Relaxed surfaces of Pr3BiO4Br4 (P4mm)

Miller indices refer to the conventional cell with roughly a = 5.7 Å, c = 8.2 Å. A slab's termination, or an adsorbate's site, needn't be the most stable one. Unless it was free, the lattice is the bulk crystal's, which may come from another functional.

A (001) slab (2 Bi, 8 Br, 8 O and 6 Pr atoms), relaxed in r2SCAN with the first 8 atoms held:
24
Lattice="5.7004 0 0 0 5.7004 0 0 0 29.2289" pbc="T T F"
Pr 2.85 0 11.849
Pr 0 2.85 11.849
Br 0 0 13.367
Br 2.85 2.85 13.38
Br 2.85 0 15.849
Br 0 2.85 15.849
Pr 0 0 17.385
Bi 2.85 2.85 17.567
Br 2.85 0 7.804
Br 0 2.85 7.804
Pr 0 0 9.32
Bi 2.85 2.85 9.495
O 1.441 1.441 10.626
O 4.26 1.441 10.626
O 1.441 4.26 10.626
O 4.26 4.26 10.626
O 1.442 1.442 18.693
O 4.259 1.442 18.693
O 1.442 4.259 18.693
O 4.259 4.259 18.693
Pr 2.85 0 19.911
Pr 0 2.85 19.911
Br 0 0 21.523
Br 2.85 2.85 21.569

A (110) slab (3 Bi, 12 Br, 12 O and 9 Pr atoms), relaxed in r2SCAN:
36
Lattice="8.0615 0 0 0 8.069 0 0 0 27.6523" pbc="T T F"
Br 3.663 0.145 7.05
Pr 1.759 2.24 7.947
O 0.003 1.065 7.952
Br 0.029 4.013 9.733
Br 3.874 4.035 9.657
Bi 7.827 0.064 9.774
O 2.078 1.144 9.85
O 5.883 0.917 9.934
Pr 3.945 7.826 10.054
O 7.998 1.224 11.709
Pr 5.964 2.458 11.708
Pr 1.944 2.507 11.802
O 3.946 1.235 11.882
Br 5.968 6.308 11.897
Br 1.926 6.414 11.909
Bi 3.962 0.147 13.826
O 1.942 1.235 13.826
O 5.967 1.241 13.826
Br 7.977 3.91 13.826
Br 3.95 3.953 13.826
Pr 7.984 8.061 13.826
Br 1.926 6.414 15.744
O 3.946 1.235 15.771
Br 5.968 6.308 15.755
O 7.998 1.224 15.943
Pr 1.944 2.507 15.85
Pr 5.964 2.458 15.945
Pr 3.945 7.826 17.598
O 5.883 0.917 17.718
O 2.078 1.144 17.803
Bi 7.827 0.064 17.879
Br 0.029 4.013 17.92
Br 3.874 4.035 17.995
O 0.003 1.065 19.7
Pr 1.759 2.24 19.705
Br 3.663 0.145 20.602

A (113) slab (5 Bi, 20 Br, 20 O and 15 Pr atoms), relaxed in r2SCAN with the first 24 atoms held:
60
Lattice="8.0615 0 0 4.0308 14.5373 0 0 0 25.8113" pbc="T T F"
O 2.038 5.169 11.245
O 6.023 5.169 11.245
Pr 6.046 7.539 11.165
Pr 10.077 7.539 11.165
Br 4.031 10.058 11.309
Br 8.062 10.064 11.319
Br 6.046 13.111 12.255
Br 10.077 13.111 12.255
Pr 4.031 1.103 12.413
O 4.031 3.511 12.351
O 8.062 3.474 12.376
Bi 8.062 1.204 12.565
Pr 2.015 4.186 13.402
Pr 6.046 4.186 13.402
O 1.993 1.816 13.482
O 6.069 1.816 13.482
Br 8.062 6.705 13.546
Br 4.031 6.712 13.557
Br 6.046 9.759 14.492
Br 10.077 9.759 14.492
O 4.031 0.121 14.613
O 8.062 0.158 14.588
Pr 4.031 12.287 14.651
Bi 8.062 12.388 14.802
Br 2.046 5.246 7.713
Br 6.015 5.246 7.713
O 4.031 9.997 7.82
O 8.062 10.025 7.896
Pr 4.031 7.734 8.052
Bi 8.062 7.891 8.115
Pr 6.016 10.849 8.784
Pr 10.107 10.849 8.784
Br 4.031 13.119 8.808
Br 8.062 13.106 8.781
O 6.076 8.444 8.994
O 10.047 8.444 8.994
Br 2.011 1.944 10.046
Br 6.05 1.944 10.046
O 8.062 6.854 10.104
Pr 8.062 4.446 10.163
O 4.031 6.814 10.189
Bi 4.031 4.519 10.323
Pr 2.012 0.839 15.601
Pr 6.05 0.839 15.601
O 6.079 13.005 15.725
O 10.044 13.005 15.725
Br 4.031 3.288 15.887
Br 8.062 3.297 15.931
O 4.031 11.329 16.812
Br 1.969 6.641 16.921
Br 6.092 6.641 16.921
Pr 8.062 8.896 16.929
O 8.062 11.325 16.856
Bi 4.031 9.024 17.003
Pr 6.039 11.956 17.788
Pr 10.084 11.956 17.788
O 5.974 9.702 17.996
O 10.149 9.702 17.996
Br 4.031 14.42 18.243
Br 8.062 14.411 18.307

A (103) slab (5 Bi, 20 Br, 20 O and 15 Pr atoms), relaxed in r2SCAN with the first 20 atoms held:
60
Lattice="5.7004 0 0 0 18.9091 0 0 0 27.9107" pbc="T T F"
O 1.441 0.122 12.148
O 4.259 0.122 12.148
Br 2.85 11.369 12.645
Pr 0 1.929 12.677
Br 0 5.155 12.833
Bi 2.85 14.679 12.982
O 1.441 16.424 13.378
O 4.259 16.424 13.378
Br 0 8.791 13.861
Pr 2.85 18.261 13.893
Pr 0 12.024 14.034
Br 2.85 2.582 14.061
O 1.441 13.876 14.581
O 4.259 13.876 14.581
Br 2.85 6.214 15.077
Pr 0 15.683 15.109
Br 0 -0.001 15.266
Bi 2.85 9.524 15.415
O 1.441 11.269 15.811
O 4.259 11.269 15.811
Br 2.85 11.221 6.886
Br 2.85 2.708 7.73
Bi 2.85 6.222 8.123
O 1.523 7.809 8.616
O 4.177 7.809 8.616
Br 0 0.148 8.997
Pr 2.85 9.622 9.1
Pr 0 3.351 9.209
O 1.429 5.231 9.61
O 4.272 5.231 9.61
Pr 0 7.127 10.177
Br 2.85 16.501 10.233
Br 0 10.246 10.369
Bi 2.85 0.898 10.534
O 1.438 2.654 10.948
O 4.262 2.654 10.948
Pr 2.85 4.522 11.366
Br 0 13.957 11.463
Pr 0 17.178 11.575
Br 2.85 7.646 11.729
Br 0 3.678 16.166
Pr 2.85 13.114 16.291
Pr 0 6.826 16.423
Br 2.85 16.295 16.612
O 1.428 8.72 17.017
O 4.273 8.72 17.017
Pr 0 10.529 17.503
Br 2.85 1.025 17.561
Bi 2.85 4.188 17.848
Br 0 13.739 17.779
O 1.445 6.117 18.261
O 4.256 6.117 18.261
Pr 0 1.789 18.733
Pr 2.85 7.926 18.655
Br 2.85 11.151 19.047
O 1.396 3.538 19.314
O 4.304 3.538 19.314
Pr 0 5.231 19.819
Br 0 8.414 20.379
Br 0 0.302 21.05
